Relaxed structures from a DFT study of these cases:
- HfCl4 adsorbed on hydroxylated hexagonal La2O3(0001), with 10.0 OH per nm²
- the reaction HfCl4 → HfCl3* + Cl* on hydroxylated hexagonal La2O3(0001), with 10.0 OH per nm²
- the reaction O-H* + HfCl4 → O-HfCl3* + HCl on hydroxylated hexagonal La2O3(0001), with 10.0 OH per nm²

They can include metastable forms and reference structures, such as a clean host or a free molecule. Learned potentials proposed many of the starting structures, and made any amorphous part.

A slab (Cl4H12HfLa36O60), relaxed in r2SCAN+rVV10 with the first 45 atoms held:
113
Lattice="11.7859 0 0 -5.893 10.2069 0 0 0 30" pbc="T T F"
O 1.963 1.134 6
O 5.892 1.134 6
O 9.82 1.134 6
O -0.001 4.536 6
O 3.927 4.536 6
O 7.856 4.536 6
O -1.966 7.938 6
O 1.963 7.938 6
O 5.892 7.938 6
La -0.001 2.267 6.603
La 3.928 2.267 6.603
La 7.856 2.267 6.603
La -1.965 5.67 6.603
La 1.963 5.67 6.603
La 5.892 5.67 6.603
La -3.93 9.072 6.603
La -0.001 9.072 6.603
La 3.928 9.072 6.603
O 3.926 0 8.106
O 7.855 0 8.106
O 11.784 0 8.106
O 1.962 3.402 8.106
O 5.891 3.402 8.106
O 9.82 3.402 8.106
O -0.002 6.805 8.106
O 3.926 6.805 8.106
O 7.855 6.805 8.106
La 1.96 1.131 9.585
La 5.888 1.131 9.585
La 9.817 1.131 9.585
La -0.005 4.533 9.585
La 3.924 4.533 9.585
La 7.853 4.533 9.585
La -1.969 7.936 9.585
La 1.96 7.936 9.585
La 5.888 7.936 9.585
O -0.004 2.265 10.241
O 3.924 2.265 10.241
O 7.853 2.265 10.241
O -1.968 5.668 10.241
O 1.96 5.668 10.241
O 5.889 5.668 10.241
O -3.933 9.07 10.241
O -0.004 9.07 10.241
O 3.924 9.07 10.241
O 1.941 1.146 11.947
O 5.888 1.071 12.011
O 9.859 1.133 11.975
O 5.879 7.966 11.987
O -1.927 7.912 12.078
O 1.931 7.934 12.121
O 3.942 4.549 12.215
O 7.822 4.54 12.215
O -0.017 4.58 12.163
La 3.876 2.191 12.685
La 7.907 2.179 12.7
La -2.019 5.684 12.698
La 1.987 5.669 12.706
La -3.96 9.098 12.747
La -0.023 9.097 12.68
La 0.009 2.206 12.751
La 5.884 5.801 12.761
La 3.967 9.114 12.764
O 0.208 0.116 14.161
O 5.895 2.776 14.15
O 3.682 0.158 14.276
O 1.984 3.035 14.34
O -4.09 7.122 14.283
O 4.059 7.232 14.303
O 8.124 0.202 14.37
O 9.662 2.995 14.401
H 5.864 3.615 14.672
O -1.648 5.797 15.05
O -0.002 8.606 15.02
O 1.671 5.79 15.053
O 5.831 5.151 15.23
La 5.833 0.746 15.727
La 1.97 1.092 15.743
La 3.627 4.59 15.742
La 8.101 4.626 15.66
La 5.907 7.562 15.881
La 2.071 7.932 15.91
La 9.501 1.286 16.035
La -0.03 4.507 16.055
La -1.973 7.877 16.074
O 4.051 2.296 16.468
O 7.323 2.497 16.62
O -0.041 2.007 16.74
O 4.339 9.271 16.667
O -4.143 9.115 16.754
O 7.885 6.41 17.227
O 3.875 6.533 17.166
O 0.004 6.721 17.238
O -2.119 3.799 17.3
O 1.73 9.975 17.278
H 4.157 2.342 17.431
O -1.302 9.786 17.42
O 1.957 4.091 17.485
H 7.365 2.537 17.583
H 4.064 9.133 17.581
H 0.003 2.084 17.704
H -4.114 9.194 17.715
H 3.75 6.391 18.114
H 1.222 9.931 18.096
H -1.79 10.205 18.139
H -1.951 3.82 18.249
H 7.92 6.205 18.166
H 0.135 6.729 18.194
Cl 2.262 1.261 19.139
Cl 4.652 3.692 19.288
Hf 2.193 3.769 19.278
Cl -0.138 3.508 19.935
Cl 2.255 6.023 20.14

A slab (Cl4H12HfLa36O60), relaxed in r2SCAN+rVV10 with the first 45 atoms held:
113
Lattice="11.7859 0 0 -5.893 10.2069 0 0 0 30" pbc="T T F"
O 1.963 1.134 6
O 5.892 1.134 6
O 9.82 1.134 6
O -0.001 4.536 6
O 3.927 4.536 6
O 7.856 4.536 6
O -1.966 7.938 6
O 1.963 7.938 6
O 5.892 7.938 6
La -0.001 2.267 6.603
La 3.928 2.267 6.603
La 7.856 2.267 6.603
La -1.965 5.67 6.603
La 1.963 5.67 6.603
La 5.892 5.67 6.603
La -3.93 9.072 6.603
La -0.001 9.072 6.603
La 3.928 9.072 6.603
O 3.926 0 8.106
O 7.855 0 8.106
O 11.784 0 8.106
O 1.962 3.402 8.106
O 5.891 3.402 8.106
O 9.82 3.402 8.106
O -0.002 6.805 8.106
O 3.926 6.805 8.106
O 7.855 6.805 8.106
La 1.96 1.131 9.585
La 5.888 1.131 9.585
La 9.817 1.131 9.585
La -0.005 4.533 9.585
La 3.924 4.533 9.585
La 7.853 4.533 9.585
La -1.969 7.936 9.585
La 1.96 7.936 9.585
La 5.888 7.936 9.585
O -0.004 2.265 10.241
O 3.924 2.265 10.241
O 7.853 2.265 10.241
O -1.968 5.668 10.241
O 1.96 5.668 10.241
O 5.889 5.668 10.241
O -3.933 9.07 10.241
O -0.004 9.07 10.241
O 3.924 9.07 10.241
O 5.873 1.049 12.031
O 9.875 1.179 12.039
O 5.888 7.932 11.957
O 1.883 1.161 12.055
O 3.96 4.567 12.113
O 7.784 4.572 12.068
O -1.895 7.862 12.088
O 1.95 7.922 12.127
O 0.01 4.568 12.277
La 3.89 2.212 12.691
La 7.851 2.234 12.688
La 5.886 5.776 12.723
La -3.929 9.044 12.712
La -0.009 9.064 12.659
La 4.004 9.11 12.747
La -0.028 2.259 12.778
La -2.07 5.634 12.774
La 2.057 5.673 12.778
O 5.793 2.798 14.228
O -5.67 9.861 14.203
O -3.972 7.084 14.26
O 4.045 7.286 14.271
O 3.686 0.083 14.364
O 8.097 0.315 14.429
O 2.531 3.138 14.436
O 9.148 3.267 14.357
H 5.904 3.682 14.666
O 0.097 8.632 15.011
O -1.567 5.853 15.148
O 5.857 5.206 15.214
O 1.804 5.776 15.177
O -0.142 2.381 15.3
La 5.98 0.753 15.646
La 1.777 1.103 15.568
La 5.942 7.75 15.734
La 8.085 4.749 15.846
La 3.76 4.529 15.907
La 2.166 7.977 15.937
La 9.575 1.47 15.975
La -1.951 8.002 15.983
La 0.042 4.596 16.16
O 4.427 9.458 16.64
O 7.258 2.577 16.702
O -4.095 9.225 16.753
O 3.486 2.197 17.197
O 3.958 6.694 17.176
O -1.941 3.647 17.347
O -3.773 6.592 17.318
O 0.109 6.911 17.337
O 1.765 10.027 17.282
H 3.915 1.286 17.352
O -1.313 10.055 17.385
H 4.166 9.306 17.556
H 7.211 2.535 17.664
H -4.086 9.332 17.711
O 2.042 4.38 17.832
H 4.183 6.433 18.077
H 1.352 10.058 18.15
H -1.986 3.616 18.307
H 1.972 5.231 18.284
H -3.861 6.704 18.268
H 0.07 7.083 18.284
H -1.282 10.009 18.349
Cl 0.715 1.641 18.522
Cl 4.964 4.181 18.975
Hf 2.834 2.875 19.08
Cl 3.794 0.991 20.238
Cl 1.944 4.094 20.925

A slab (Cl4H12HfLa36O60), relaxed in r2SCAN+rVV10 with the first 45 atoms held:
113
Lattice="11.7859 0 0 -5.893 10.2069 0 0 0 30" pbc="T T F"
O 1.963 1.134 6
O 5.892 1.134 6
O 9.82 1.134 6
O -0.001 4.536 6
O 3.927 4.536 6
O 7.856 4.536 6
O -1.966 7.938 6
O 1.963 7.938 6
O 5.892 7.938 6
La -0.001 2.267 6.603
La 3.928 2.267 6.603
La 7.856 2.267 6.603
La -1.965 5.67 6.603
La 1.963 5.67 6.603
La 5.892 5.67 6.603
La -3.93 9.072 6.603
La -0.001 9.072 6.603
La 3.928 9.072 6.603
O 3.926 0 8.106
O 7.855 0 8.106
O 11.784 0 8.106
O 1.962 3.402 8.106
O 5.891 3.402 8.106
O 9.82 3.402 8.106
O -0.002 6.805 8.106
O 3.926 6.805 8.106
O 7.855 6.805 8.106
La 1.96 1.131 9.585
La 5.888 1.131 9.585
La 9.817 1.131 9.585
La -0.005 4.533 9.585
La 3.924 4.533 9.585
La 7.853 4.533 9.585
La -1.969 7.936 9.585
La 1.96 7.936 9.585
La 5.888 7.936 9.585
O -0.004 2.265 10.241
O 3.924 2.265 10.241
O 7.853 2.265 10.241
O -1.968 5.668 10.241
O 1.96 5.668 10.241
O 5.889 5.668 10.241
O -3.933 9.07 10.241
O -0.004 9.07 10.241
O 3.924 9.07 10.241
O 5.896 1.003 12.008
O 1.901 1.196 12.027
O 9.874 1.196 12.037
O 5.884 7.968 11.952
O 3.988 4.576 12.082
O 7.784 4.561 12.081
O 0 4.568 12.221
O -1.934 7.87 12.191
O 1.929 7.875 12.166
La 3.943 2.214 12.673
La 7.836 2.212 12.669
La 5.891 5.805 12.743
La -0.001 9.037 12.689
La -3.997 9.134 12.706
La 3.981 9.128 12.721
La -0.001 2.252 12.793
La -2.059 5.587 12.772
La 2.052 5.599 12.792
O 5.897 2.677 14.222
O -4.11 7.226 14.244
O 5.902 10.08 14.189
O 2.629 3.237 14.325
O 4.075 7.275 14.282
O 3.65 0.143 14.362
O 9.117 3.199 14.36
O 8.166 0.116 14.455
H 5.88 3.581 14.639
O 0.019 8.53 15.096
O 5.881 5.096 15.17
O -1.741 5.761 15.17
O 1.721 5.814 15.224
O -0.011 2.605 15.323
La 5.894 0.718 15.742
La 1.967 1.43 15.733
La -2.233 8.008 15.673
La 9.82 1.43 15.759
La 5.907 7.824 15.785
La 2.245 8.017 15.794
La 3.725 4.583 15.946
La 8.035 4.571 15.926
La -0.011 4.793 16.442
O 4.261 2.27 16.728
O 7.558 2.187 16.8
O -4.255 9.458 16.796
O 4.172 9.454 16.839
O 4.257 6.624 17.157
O 7.79 6.641 17.179
O 1.837 3.432 17.346
O -1.442 9.67 17.33
O -1.895 3.558 17.4
O 1.202 9.431 17.624
H 4.403 2.136 17.68
H 7.348 2.166 17.746
H -4.04 9.234 17.717
O -1.134 6.97 17.811
H 4.148 9.218 17.773
H -2.117 10.135 17.834
H 3.887 6.727 18.042
H -2.02 6.757 18.137
H 7.743 6.948 18.095
H 1.628 10.123 18.145
H 2.08 3.4 18.277
H 9.653 3.389 18.317
Cl 1.544 6.619 18.442
Hf -0.33 8.616 18.852
Cl 5.717 0.999 19.478
Cl -2.755 8.634 19.713
Cl 0.354 8.254 21.078

A slab (Cl4H12HfLa36O60), relaxed in r2SCAN+rVV10 with the first 45 atoms held:
113
Lattice="11.7859 0 0 -5.893 10.2069 0 0 0 30" pbc="T T F"
O 1.963 1.134 6
O 5.892 1.134 6
O 9.82 1.134 6
O -0.001 4.536 6
O 3.927 4.536 6
O 7.856 4.536 6
O -1.966 7.938 6
O 1.963 7.938 6
O 5.892 7.938 6
La -0.001 2.267 6.603
La 3.928 2.267 6.603
La 7.856 2.267 6.603
La -1.965 5.67 6.603
La 1.963 5.67 6.603
La 5.892 5.67 6.603
La -3.93 9.072 6.603
La -0.001 9.072 6.603
La 3.928 9.072 6.603
O 3.926 0 8.106
O 7.855 0 8.106
O 11.784 0 8.106
O 1.962 3.402 8.106
O 5.891 3.402 8.106
O 9.82 3.402 8.106
O -0.002 6.805 8.106
O 3.926 6.805 8.106
O 7.855 6.805 8.106
La 1.96 1.131 9.585
La 5.888 1.131 9.585
La 9.817 1.131 9.585
La -0.005 4.533 9.585
La 3.924 4.533 9.585
La 7.853 4.533 9.585
La -1.969 7.936 9.585
La 1.96 7.936 9.585
La 5.888 7.936 9.585
O -0.004 2.265 10.241
O 3.924 2.265 10.241
O 7.853 2.265 10.241
O -1.968 5.668 10.241
O 1.96 5.668 10.241
O 5.889 5.668 10.241
O -3.933 9.07 10.241
O -0.004 9.07 10.241
O 3.924 9.07 10.241
O 5.876 1.051 12.002
O 1.917 1.154 11.999
O 9.867 1.211 12.038
O 5.89 7.933 11.956
O 3.961 4.565 12.122
O 7.768 4.569 12.056
O 1.951 7.916 12.137
O -1.893 7.865 12.199
O 0 4.549 12.305
La 3.899 2.208 12.688
La 7.831 2.237 12.711
La 5.879 5.775 12.739
La -3.977 9.089 12.708
La 0.028 9.086 12.668
La 4.014 9.149 12.728
La 0.017 2.196 12.799
La -2.072 5.592 12.762
La 2.039 5.651 12.77
O -5.694 9.995 14.095
O 5.791 2.7 14.246
O 4.047 7.336 14.287
O 3.622 0.125 14.401
O 8.136 0.269 14.395
O 2.428 3.157 14.351
O 9.035 3.332 14.439
O -4.043 7.128 14.365
H 5.889 3.598 14.67
O 0.096 8.651 15.046
O -1.613 5.883 15.113
O 5.814 5.126 15.153
O 1.769 5.816 15.175
O -0.188 2.349 15.324
La -2.081 8.094 15.647
La 1.833 1.249 15.711
La 5.904 0.783 15.821
La 5.868 7.758 15.796
La 2.236 8.069 15.813
La 3.681 4.502 15.899
La 9.496 1.497 15.963
La 8.052 4.844 15.952
La 0.001 4.547 16.06
O -4.085 9.24 16.735
O 4.458 9.516 16.709
O 4.069 2.088 16.8
O 7.271 2.64 16.771
O 3.912 6.62 17.162
O 1.802 10.079 17.248
O 1.806 3.47 17.352
O -1.918 3.667 17.378
O 7.018 6.392 17.609
H 4.102 9.411 17.6
O -1.16 9.529 17.584
H 3.858 2.225 17.73
H 7.35 2.487 17.72
H -4.012 9.124 17.696
O -2.327 7.029 17.906
H -1.8 10.193 17.874
H -3.306 6.83 18.035
H 3.735 6.694 18.106
Cl 0.66 6.83 18.083
H 1.479 9.947 18.155
H 1.751 3.463 18.313
H -1.997 3.846 18.321
H 6.44 6.235 18.36
Hf -1.265 8.115 19.248
Cl -3.18 9.474 19.879
Cl 0.499 9.494 20.238
Cl -1.47 6.52 20.989

A slab (Cl4H12HfLa36O60), relaxed in r2SCAN+rVV10 with the first 45 atoms held:
113
Lattice="11.7859 0 0 -5.893 10.2069 0 0 0 30" pbc="T T F"
O 1.963 1.134 6
O 5.892 1.134 6
O 9.82 1.134 6
O -0.001 4.536 6
O 3.927 4.536 6
O 7.856 4.536 6
O -1.966 7.938 6
O 1.963 7.938 6
O 5.892 7.938 6
La -0.001 2.267 6.603
La 3.928 2.267 6.603
La 7.856 2.267 6.603
La -1.965 5.67 6.603
La 1.963 5.67 6.603
La 5.892 5.67 6.603
La -3.93 9.072 6.603
La -0.001 9.072 6.603
La 3.928 9.072 6.603
O 3.926 0 8.106
O 7.855 0 8.106
O 11.784 0 8.106
O 1.962 3.402 8.106
O 5.891 3.402 8.106
O 9.82 3.402 8.106
O -0.002 6.805 8.106
O 3.926 6.805 8.106
O 7.855 6.805 8.106
La 1.96 1.131 9.585
La 5.888 1.131 9.585
La 9.817 1.131 9.585
La -0.005 4.533 9.585
La 3.924 4.533 9.585
La 7.853 4.533 9.585
La -1.969 7.936 9.585
La 1.96 7.936 9.585
La 5.888 7.936 9.585
O -0.004 2.265 10.241
O 3.924 2.265 10.241
O 7.853 2.265 10.241
O -1.968 5.668 10.241
O 1.96 5.668 10.241
O 5.889 5.668 10.241
O -3.933 9.07 10.241
O -0.004 9.07 10.241
O 3.924 9.07 10.241
O 5.871 1.019 12
O 1.905 1.185 12.022
O 9.88 1.201 12.025
O 5.893 7.959 11.954
O 3.957 4.571 12.106
O 7.765 4.563 12.086
O 0.013 4.555 12.237
O -1.899 7.87 12.169
O 1.945 7.887 12.162
La 3.917 2.21 12.681
La 7.831 2.202 12.68
La -2.055 5.596 12.737
La 5.872 5.797 12.72
La -3.968 9.114 12.707
La 0.017 9.06 12.691
La 4.001 9.146 12.716
La -0.011 2.232 12.823
La 2.032 5.62 12.801
O -5.715 10.066 14.138
O 5.841 2.668 14.243
O 9.122 3.217 14.341
O -4.045 7.141 14.274
O 4.079 7.348 14.29
O 3.649 0.069 14.405
O 8.14 0.194 14.378
O 2.536 3.176 14.354
H 5.844 3.573 14.651
O 5.793 5.13 15.136
O -1.644 5.82 15.094
O 0.077 8.56 15.099
O 1.757 5.801 15.267
O -0.132 2.522 15.415
La 1.837 1.315 15.704
La -2.131 8.026 15.699
La 5.901 0.722 15.812
La 8.009 4.703 15.773
La 5.935 7.772 15.77
La 2.289 8.073 15.799
La 9.583 1.471 15.909
La 3.68 4.508 15.951
La -0.044 4.715 16.368
O 7.263 2.574 16.718
O 4.518 9.513 16.721
O 4.087 2.039 16.813
O -4.057 9.343 16.772
O 4.129 6.634 17.13
O 1.846 10.089 17.222
O 7.713 6.534 17.295
O 1.849 3.501 17.421
O -2.019 3.598 17.382
H 4.156 9.4 17.609
H 7.414 2.4 17.654
H -3.954 9.17 17.722
O -1.119 9.39 17.653
H 3.94 2.175 17.755
O -1.395 6.617 17.843
H -2.34 6.36 17.883
H -1.732 10.051 17.998
H 3.939 6.75 18.066
H 1.582 9.987 18.149
H 7.602 6.916 18.175
H 9.555 3.693 18.316
H 1.882 3.459 18.381
Cl 1.378 6.989 18.448
Hf -0.813 7.978 19.276
Cl -3.142 8.612 19.785
Cl 0.46 9.787 20.279
Cl -0.842 6.479 21.112

A slab (Cl4H12HfLa36O60), relaxed in r2SCAN+rVV10 with the first 45 atoms held:
113
Lattice="11.7859 0 0 -5.893 10.2069 0 0 0 30" pbc="T T F"
O 1.963 1.134 6
O 5.892 1.134 6
O 9.82 1.134 6
O -0.001 4.536 6
O 3.927 4.536 6
O 7.856 4.536 6
O -1.966 7.938 6
O 1.963 7.938 6
O 5.892 7.938 6
La -0.001 2.267 6.603
La 3.928 2.267 6.603
La 7.856 2.267 6.603
La -1.965 5.67 6.603
La 1.963 5.67 6.603
La 5.892 5.67 6.603
La -3.93 9.072 6.603
La -0.001 9.072 6.603
La 3.928 9.072 6.603
O 3.926 0 8.106
O 7.855 0 8.106
O 11.784 0 8.106
O 1.962 3.402 8.106
O 5.891 3.402 8.106
O 9.82 3.402 8.106
O -0.002 6.805 8.106
O 3.926 6.805 8.106
O 7.855 6.805 8.106
La 1.96 1.131 9.585
La 5.888 1.131 9.585
La 9.817 1.131 9.585
La -0.005 4.533 9.585
La 3.924 4.533 9.585
La 7.853 4.533 9.585
La -1.969 7.936 9.585
La 1.96 7.936 9.585
La 5.888 7.936 9.585
O -0.004 2.265 10.241
O 3.924 2.265 10.241
O 7.853 2.265 10.241
O -1.968 5.668 10.241
O 1.96 5.668 10.241
O 5.889 5.668 10.241
O -3.933 9.07 10.241
O -0.004 9.07 10.241
O 3.924 9.07 10.241
O 5.893 7.929 11.94
O 5.905 1.044 12.015
O 1.899 1.19 12.027
O 9.875 1.175 12.029
O 4.006 4.563 12.073
O 7.808 4.563 12.101
O -1.953 7.899 12.145
O 1.888 7.879 12.141
O -0.015 4.566 12.34
La 3.933 2.22 12.698
La 7.87 2.221 12.688
La 5.891 5.781 12.731
La -4.01 9.127 12.72
La -0.024 9.071 12.681
La 3.96 9.087 12.697
La 0.003 2.229 12.794
La -2.071 5.643 12.793
La 2.074 5.627 12.766
O 5.946 2.732 14.234
O 4.029 7.126 14.218
O 5.714 9.846 14.184
O 2.603 3.287 14.348
O -4.058 7.335 14.298
O 8.165 0.08 14.427
O 3.624 0.22 14.373
O 9.278 3.204 14.364
H 5.909 3.61 14.687
O -0.071 8.61 15.05
O 5.971 5.201 15.22
O -1.794 5.812 15.221
O 1.633 5.898 15.156
O 0.129 2.322 15.287
La 9.886 1.286 15.734
La 5.842 7.83 15.704
La 5.912 0.728 15.835
La -2.225 8.058 15.816
La 2.148 8.069 15.751
La 2.23 1.415 15.919
La 3.74 4.724 15.854
La -0.005 4.531 16.018
La 8.071 4.509 15.965
O 4.452 2.557 16.696
O -4.461 9.457 16.733
O 7.693 2.084 16.761
O 4.107 9.4 16.862
O 3.805 6.693 17.163
O -1.808 10.105 17.202
O -1.77 3.476 17.322
O 1.891 3.627 17.343
O -3.847 6.687 17.31
O 1.023 9.302 17.561
H 7.713 2.243 17.712
H 4.417 2.436 17.652
O -0.418 7.11 17.678
H -4.176 9.349 17.652
H 0.1 7.968 17.817
H 4.196 9.089 17.769
H 4.041 6.791 18.093
H -1.732 9.884 18.136
H -1.897 3.55 18.275
H 2.019 3.651 18.295
H 1.523 9.614 18.321
H -0.748 6.834 18.547
Cl 6.583 4.352 18.857
Hf 7.707 6.553 19.145
Cl 5.556 7.562 19.66
Cl -3.029 8.654 19.802
Cl -2.13 5.384 20.007

A slab (H12La36O60), relaxed in r2SCAN+rVV10 with the first 45 atoms held:
108
Lattice="11.7859 0 0 -5.893 10.2069 0 0 0 30" pbc="T T F"
O 1.963 1.134 6
O 5.892 1.134 6
O 9.82 1.134 6
O -0.001 4.536 6
O 3.927 4.536 6
O 7.856 4.536 6
O -1.966 7.938 6
O 1.963 7.938 6
O 5.892 7.938 6
La -0.001 2.267 6.603
La 3.928 2.267 6.603
La 7.856 2.267 6.603
La -1.965 5.67 6.603
La 1.963 5.67 6.603
La 5.892 5.67 6.603
La -3.93 9.072 6.603
La -0.001 9.072 6.603
La 3.928 9.072 6.603
O 3.926 0 8.106
O 7.855 0 8.106
O 11.784 0 8.106
O 1.962 3.402 8.106
O 5.891 3.402 8.106
O 9.82 3.402 8.106
O -0.002 6.805 8.106
O 3.926 6.805 8.106
O 7.855 6.805 8.106
La 1.96 1.131 9.585
La 5.888 1.131 9.585
La 9.817 1.131 9.585
La -0.005 4.533 9.585
La 3.924 4.533 9.585
La 7.853 4.533 9.585
La -1.969 7.936 9.585
La 1.96 7.936 9.585
La 5.888 7.936 9.585
O -0.004 2.265 10.241
O 3.924 2.265 10.241
O 7.853 2.265 10.241
O -1.968 5.668 10.241
O 1.96 5.668 10.241
O 5.889 5.668 10.241
O -3.933 9.07 10.241
O -0.004 9.07 10.241
O 3.924 9.07 10.241
O 1.921 1.124 11.945
O 5.894 1.063 12.01
O 9.84 1.138 11.968
O 5.891 7.998 11.993
O -0.018 4.6 12.113
O -1.938 7.914 12.148
O 1.94 7.887 12.122
O 3.982 4.55 12.198
O 7.809 4.567 12.208
La 3.881 2.183 12.69
La 7.88 2.208 12.69
La 0.003 2.269 12.694
La 1.998 5.602 12.736
La -3.943 9.114 12.736
La 0.022 9.093 12.684
La 3.93 9.09 12.705
La -2.006 5.642 12.756
La 5.885 5.827 12.805
O 2.109 3.05 14.132
O 8.127 0.108 14.286
O -0.029 0.413 14.332
O 5.869 2.736 14.256
O 9.603 3.072 14.302
O 4.133 7.242 14.311
O -4.121 7.26 14.317
O 3.566 0.144 14.397
H 5.898 3.618 14.722
O -0.012 8.688 15.008
O -1.667 5.832 15.128
O 1.65 5.782 15.091
O 5.928 5.126 15.301
La 9.795 1.126 15.678
La 5.901 0.743 15.841
La 1.869 1.345 15.778
La 3.567 4.478 15.774
La 8.18 4.578 15.796
La -2.122 8.025 15.84
La 2.087 7.939 15.873
La 5.888 7.498 15.974
La 0.027 4.742 16.486
O 4.191 2.182 16.722
O 7.747 2.333 16.658
O 4.259 9.169 16.735
O -4.203 9.316 16.765
O -0.298 2.087 17.013
O 1.951 3.553 17.062
O 3.848 6.407 17.211
O 7.9 6.593 17.232
O 0.287 6.929 17.374
O 1.65 9.869 17.393
H 7.781 1.955 17.546
H 3.735 2.437 17.536
O -1.189 9.537 17.544
H 3.857 9.246 17.609
O -2.116 4.453 17.714
H -4.116 9.041 17.684
H 0.272 2.338 17.751
H -3.47 6.172 17.996
H 0.954 9.624 18.018
H 3.646 6.342 18.148
H -0.045 7.523 18.054
H -1.76 10.054 18.118
H 9.639 3.682 18.286

A slab (H12La36O60), relaxed in r2SCAN+rVV10 with the first 45 atoms held:
108
Lattice="11.7859 0 0 -5.893 10.2069 0 0 0 30" pbc="T T F"
O 1.963 1.134 6
O 5.892 1.134 6
O 9.82 1.134 6
O -0.001 4.536 6
O 3.927 4.536 6
O 7.856 4.536 6
O -1.966 7.938 6
O 1.963 7.938 6
O 5.892 7.938 6
La -0.001 2.267 6.603
La 3.928 2.267 6.603
La 7.856 2.267 6.603
La -1.965 5.67 6.603
La 1.963 5.67 6.603
La 5.892 5.67 6.603
La -3.93 9.072 6.603
La -0.001 9.072 6.603
La 3.928 9.072 6.603
O 3.926 0 8.106
O 7.855 0 8.106
O 11.784 0 8.106
O 1.962 3.402 8.106
O 5.891 3.402 8.106
O 9.82 3.402 8.106
O -0.002 6.805 8.106
O 3.926 6.805 8.106
O 7.855 6.805 8.106
La 1.96 1.131 9.585
La 5.888 1.131 9.585
La 9.817 1.131 9.585
La -0.005 4.533 9.585
La 3.924 4.533 9.585
La 7.853 4.533 9.585
La -1.969 7.936 9.585
La 1.96 7.936 9.585
La 5.888 7.936 9.585
O -0.004 2.265 10.241
O 3.924 2.265 10.241
O 7.853 2.265 10.241
O -1.968 5.668 10.241
O 1.96 5.668 10.241
O 5.889 5.668 10.241
O -3.933 9.07 10.241
O -0.004 9.07 10.241
O 3.924 9.07 10.241
O 5.88 1.046 12.013
O 1.894 1.163 12.043
O 9.885 1.178 12.044
O 5.881 7.933 11.962
O 3.973 4.573 12.099
O 7.775 4.571 12.081
O -1.91 7.879 12.118
O 1.944 7.904 12.134
O 0.004 4.565 12.27
La 3.909 2.218 12.672
La 7.849 2.222 12.684
La -2.068 5.633 12.747
La 5.886 5.783 12.738
La -3.962 9.073 12.737
La 0.001 9.07 12.664
La -0.008 2.248 12.792
La 2.05 5.644 12.766
La 3.99 9.111 12.752
O 5.841 2.78 14.21
O 6.067 9.861 14.241
O 2.498 3.192 14.329
O 9.18 3.261 14.337
O -4.033 7.125 14.283
O 4.03 7.323 14.339
O 3.659 0.112 14.396
O 8.129 0.255 14.408
H 5.867 3.656 14.675
O 0.063 8.637 15.007
O -1.651 5.861 15.113
O 5.825 5.193 15.233
O 1.762 5.797 15.17
O -0.114 2.347 15.311
La 5.881 0.769 15.746
La 1.913 1.276 15.671
La 8.058 4.735 15.798
La 5.918 7.817 15.763
La 9.602 1.425 15.869
La 3.686 4.533 15.914
La -2.028 8.02 15.885
La 2.123 7.985 15.905
La -0.002 4.605 16.128
O 4.124 2.215 16.738
O 7.36 2.535 16.706
O -4.137 9.373 16.845
O 4.368 9.445 16.761
O 3.895 6.601 17.259
O 7.938 6.612 17.286
O 0.032 6.916 17.318
O 1.779 3.547 17.397
O -1.919 3.613 17.371
O 1.724 9.982 17.387
O -1.294 9.752 17.53
H 4.1 1.78 17.6
H 7.49 2.352 17.641
H 3.911 9.372 17.606
H -3.733 9.324 17.718
H -0.622 9.208 17.96
H 3.923 6.67 18.217
H -3.863 6.828 18.221
H 2.094 3.295 18.267
H 9.655 3.674 18.305
H 0.044 6.913 18.28
H 1.335 10.043 18.264
